Relaxed crystal structures

Y6C3Se2 (C2/m), relaxed in r2SCAN:
{"group": "C2/m", "cell": {"a": 6.428, "b": 11.135, "c": 6.935, "beta": 108.11}, "sites": [["Y", "4i", 0.2636, 0, 0.8031], ["Y", "8j", 0.2319, 0.1686, 0.2011], ["C", "2a", 0, 0, 0], ["C", "4g", 0, 0.3312, 0], ["Se", "4h", 0, 0.1659, 0.5]]}

YMnC2 (Cmcm), relaxed in r2SCAN:
{"group": "Cmcm", "cell": {"a": 4.267, "b": 9.374, "c": 4.854}, "sites": [["Y", "4c", 0, 0.3185, 0.25], ["Mn", "4a", 0, 0, 0], ["C", "8g", 0.1652, 0.5842, 0.25]]}

Y2Fe2C3 (C2/m), relaxed in r2SCAN:
{"group": "C2/m", "cell": {"a": 10.184, "b": 3.45, "c": 5.452, "beta": 105.65}, "sites": [["Y", "4i", 0.3918, 0, 0.6898], ["Fe", "4i", 0.1562, 0, 0.891], ["C", "2a", 0, 0, 0], ["C", "4i", 0.292, 0, 0.2257]]}

Y12Mn5C15 (P-62m), relaxed in r2SCAN:
{"group": "P-62m", "cell": {"a": 10.496, "c": 5.066}, "sites": [["Y", "3f", 0.2071, 0, 0], ["Y", "3f", 0.5714, 0, 0], ["Y", "6k", 0.1854, 0.455, 0.5], ["Mn", "2c", "1/3", "2/3", 0], ["Mn", "3g", 0.8462, 0, 0.5], ["C", "3g", 0.205, 0, 0.5], ["C", "3g", 0.5453, 0, 0.5], ["C", "3g", 0.6731, 0, 0.5], ["C", "6j", 0.1976, 0.4784, 0]]}

Y2FeC2 (C2/m), relaxed in r2SCAN:
{"group": "C2/m", "cell": {"a": 10.935, "b": 5.051, "c": 6.768, "beta": 121.03}, "sites": [["Y", "4i", 0.0415, 0, 0.2782], ["Y", "4i", 0.3183, 0, 0.8956], ["Fe", "4i", 0.3703, 0, 0.3717], ["C", "4i", 0.1829, 0, 0.1056], ["C", "4i", 0.4835, 0, 0.7004]]}

Y3MnC3 (Cmcm), relaxed in r2SCAN:
{"group": "Cmcm", "cell": {"a": 8.469, "b": 10.344, "c": 5.102}, "sites": [["Y", "4c", 0, 0.1077, 0.25], ["Y", "8g", 0.2104, 0.3802, 0.25], ["Mn", "4c", 0, 0.6969, 0.25], ["C", "4c", 0, 0.8743, 0.25], ["C", "8g", 0.1945, 0.6272, 0.25]]}

Y2Cr2C3 (C2/m), relaxed in r2SCAN:
{"group": "C2/m", "cell": {"a": 10.409, "b": 3.398, "c": 5.547, "beta": 105.75}, "sites": [["Y", "4i", 0.3943, 0, 0.6824], ["Cr", "4i", 0.1562, 0, 0.8906], ["C", "2a", 0, 0, 0], ["C", "4i", 0.2874, 0, 0.2276]]}

Y2MnC4 (Ibam), relaxed in r2SCAN:
{"group": "Ibam", "cell": {"a": 7.64, "b": 9.509, "c": 5.146}, "sites": [["Y", "8j", 0.154, 0.3553, 0], ["Mn", "4a", 0, 0, 0.25], ["C", "8j", 0.1551, 0.627, 0], ["C", "8j", 0.1762, 0.0822, 0]]}

Y4CoSe3 (P2/c), relaxed in r2SCAN:
{"group": "P2/c", "cell": {"a": 7.192, "b": 8.21, "c": 6.949, "beta": 109.28}, "sites": [["Y", "4g", 0.2221, 0.1142, 0.0023], ["Y", "4g", 0.2311, 0.346, 0.4769], ["Co", "2e", 0, 0.1196, 0.25], ["Se", "2e", 0, 0.6151, 0.25], ["Se", "2f", 0.5, 0.3849, 0.25], ["Se", "2f", 0.5, 0.875, 0.25]]}

Y4PuSe5 (Immm), relaxed in r2SCAN:
{"group": "Immm", "cell": {"a": 4.083, "b": 5.791, "c": 20.514}, "sites": [["Y", "4i", 0, 0, 0.2004], ["Y", "4i", 0, 0, 0.4015], ["Pu", "2a", 0, 0, 0], ["Se", "2d", 0.5, 0, 0.5], ["Se", "4j", 0.5, 0, 0.1029], ["Se", "4j", 0.5, 0, 0.3005]]}

Y5Pu3Se8 (R-3m), relaxed in r2SCAN:
{"group": "R-3m", "cell": {"a": 8.195, "c": 20.315}, "sites": [["Y", "3a", 0, 0, 0], ["Y", "3b", 0, 0, 0.5], ["Y", "9d", 0.5, 0, 0.5], ["Pu", "9e", 0.5, 0, 0], ["Se", "6c", 0, 0, 0.247], ["Se", "18h", 0.1648, 0.8352, 0.0854]]}
